LaCoIn4 (Cmcm)

The starting structure is a guess, made by putting other elements into another crystal's structure, and relaxing or resizing it with learned potentials.

The geometry is from r2SCAN (VASP, 450 eV cutoff) under symmetry constraints. Single-point runs followed with LDA (VASP). Values from PBEsol (GPAW) and the machine-learned potential SevenNet-l3i5 follow a separate relaxation.

Computing times, on virtual CPUs of a shared Intel Xeon server
Method | k-points | One run
r2SCAN (VASP) | 7×4×7 | not given
r2SCAN (GPAW) | 7×4×7 | 31 min on 8 CPUs
PBEsol (GPAW) | 7×4×7 | 7 min on 8 CPUs
LDA (VASP) | 7×4×7 | not given
SevenNet-l3i5 | n/a | under 1 s on 1 CPU
PBEsol+DMFT (w2dynamics) | 8×6×8 | not given
One run is the wall time to compute the 12-atom cell from scratch, at fixed geometry with those k-points, plus any analysis of its bands, orbitals and charges, which differs between methods. DMFT's k-points and times are for primitive cells, which can have fewer atoms, and one run covers its bands and all the iterations of its loop.

The properties listed below are for a state with no moment on Co. The density of states is a broadened average over interpolated bands, and can be 20% or more from the value at the Fermi level itself.

The crystal is orthorhombic (Cmcm). Its primitive cell in POSCAR format:
LaCoIn4
1.0
4.4938 0 0
0 0 7.1627
2.2469 -8.5418 0
Co In La
2 8 2
Direct
0.7262 0.75 0.5476
0.2738 0.25 0.4524
0 0.5 0
0 0 0
0.578 0.75 0.844
0.422 0.25 0.156
0.1909 0.5492 0.6182
0.8091 0.4508 0.3818
0.8091 0.0492 0.3818
0.1909 0.9508 0.6182
0.3809 0.75 0.2382
0.6191 0.25 0.7618

Property | Method and value
Formation energy (eV/atom) | r2SCAN gives −0.372, PBEsol gives −0.370, SevenNet-l3i5 gives −0.339
Volume per atom (Å³) | r2SCAN gives 22.91, PBEsol gives 22.12, SevenNet-l3i5 gives 23.48
Bulk modulus (GPa) | SevenNet-l3i5 gives 63
Density of states within 0.4 eV of E_F (states/eV per atom) | r2SCAN gives 0.50, PBEsol gives 0.52, LDA gives 0.56

It has no band gap in r2SCAN. r2SCAN-L in the program VASP has no result, as it failed a test of convergence. Dynamical mean-field theory (PBEsol+DMFT in w2dynamics; U = 7.3 eV and J = 0.88 eV on Co d; no 4f states) describes the paramagnet at 600 K. Such results depend on U and J. The paramagnet is a Fermi liquid. It has a mass enhancement of 1.3 and no large unscreened d moment.

At 0 K, SevenNet-l3i5 finds no imaginary vibration in a supercell of 24 atoms.